Relaxed structures: InAs0.375P0.625/In0.625Al0.375As on In0.625Al0.375As(001)

Each layer is strained to the substrate's lattice, and an alloy is one quasirandom cell.

Bulk InAs0.375P0.625, strained in its (001) plane (InAs0.375P0.625), relaxed in r2SCAN+rVV10:
{"group": "Pm", "cell": {"a": 8.383, "b": 8.383, "c": 11.988, "beta": 90.0}, "sites": [["As", "1a", 0.5013, 0, 0.9355], ["As", "1a", 0.5025, 0, 0.4396], ["As", "1a", 0.9977, 0, 0.4398], ["As", "1b", 0.5023, 0.5, 0.4393], ["As", "2c", 0.2483, 0.252, 0.1851], ["In", "1a", 0.2442, 0, 0.8104], ["In", "1a", 0.2499, 0, 0.3127], ["In", "1a", 0.7504, 0, 0.3063], ["In", "1a", 0.7555, 0, 0.8088], ["In", "1b", 0.2443, 0.5, 0.3167], ["In", "1b", 0.2497, 0.5, 0.8142], ["In", "1b", 0.7503, 0.5, 0.8126], ["In", "1b", 0.7557, 0.5, 0.3103], ["In", "2c", 0.5005, 0.2503, 0.5696], ["In", "2c", 0.5053, 0.2557, 0.0613], ["In", "2c", 0.9949, 0.2503, 0.0574], ["In", "2c", 0.9993, 0.2557, 0.5657], ["P", "1a", 0.9984, 0, 0.9356], ["P", "1b", 0.5015, 0.5, 0.9352], ["P", "1b", 0.9977, 0.5, 0.4396], ["P", "1b", 0.9985, 0.5, 0.9354], ["P", "2c", 0.2481, 0.2518, 0.6897], ["P", "2c", 0.7518, 0.2518, 0.6895], ["P", "2c", 0.752, 0.2519, 0.1856]]}

A superlattice of the two layers (7 Al, 35 As, 41 In and 13 P atoms), relaxed in r2SCAN:
96
Lattice="8.3835 0 0 0 8.3835 0 0 0 35.7388" pbc="T T T"
In 8.347 0 0.744
In 4.231 4.204 0.817
In 8.349 4.191 0.79
In 4.23 8.371 0.81
As 2.088 4.202 2.304
P 6.3 4.201 2.295
As 2.077 8.373 2.284
P 6.309 8.374 2.276
In 6.297 2.091 3.73
In 2.093 2.091 3.818
In 6.33 6.293 3.765
In 2.052 6.293 3.853
As 4.217 2.094 5.316
As 8.362 2.095 5.325
As 4.213 6.29 5.309
P 8.36 6.289 5.305
In 8.377 4.243 6.812
In 8.377 8.332 6.812
In 4.198 4.195 6.861
In 4.198 8.381 6.863
P 2.079 4.208 8.286
P 6.305 4.208 8.288
P 2.079 8.368 8.283
P 6.304 8.368 8.285
In 2.045 2.094 9.719
In 6.335 2.094 9.702
In 6.295 6.291 9.749
In 2.091 6.29 9.766
As 4.201 2.093 11.202
P 8.371 2.086 11.215
P 4.205 6.291 11.195
P 8.373 6.298 11.215
In 8.341 4.193 12.645
In 4.237 4.242 12.688
In 4.237 8.334 12.698
In 8.343 8.382 12.685
As 2.084 4.211 14.156
P 6.303 4.209 14.163
As 2.1 8.365 14.193
P 6.288 8.367 14.198
In 6.27 2.111 15.611
In 2.12 2.112 15.686
In 2.063 6.272 15.743
In 6.32 6.273 15.666
As 8.368 2.093 17.162
As 4.214 2.19 17.239
As 4.21 6.196 17.236
P 8.365 6.288 17.181
Al 4.195 4.196 18.654
In 8.38 4.226 18.663
In 8.38 8.346 18.666
In 4.196 8.382 18.689
As 2.207 4.198 20.097
As 6.175 4.198 20.085
As 2.09 8.377 20.227
As 6.295 8.377 20.219
In 2.129 2.136 21.718
In 6.257 2.138 21.685
In 2.14 6.247 21.732
In 6.248 6.245 21.699
As 8.364 2.208 23.212
As 8.365 6.174 23.213
As 4.215 2.096 23.317
As 4.216 6.286 23.335
Al 4.229 0.003 24.643
In 8.332 0 24.638
Al 4.226 4.188 24.635
Al 8.341 4.191 24.634
As 2.094 4.19 25.863
As 2.199 0.001 25.981
As 6.281 4.19 26.048
As 6.167 0.001 26.165
In 2.135 2.136 27.462
Al 6.251 2.13 27.461
In 2.134 6.247 27.461
Al 6.251 6.252 27.461
As 8.284 2.098 28.824
As 8.284 6.285 28.826
As 4.296 2.214 28.953
As 4.295 6.169 28.953
In 4.225 0 30.374
In 8.348 0.002 30.374
Al 4.226 4.191 30.409
In 8.349 4.189 30.382
As 2.191 4.189 31.799
As 2.095 0.002 31.883
As 6.19 4.189 31.865
As 6.287 0.003 31.951
In 2.122 2.119 33.418
In 2.115 6.264 33.408
In 6.272 6.263 33.44
In 6.263 2.12 33.45
As 0.004 2.117 34.953
As 4.19 2.1 35.017
As 0.004 6.265 34.952
As 4.191 6.284 34.993
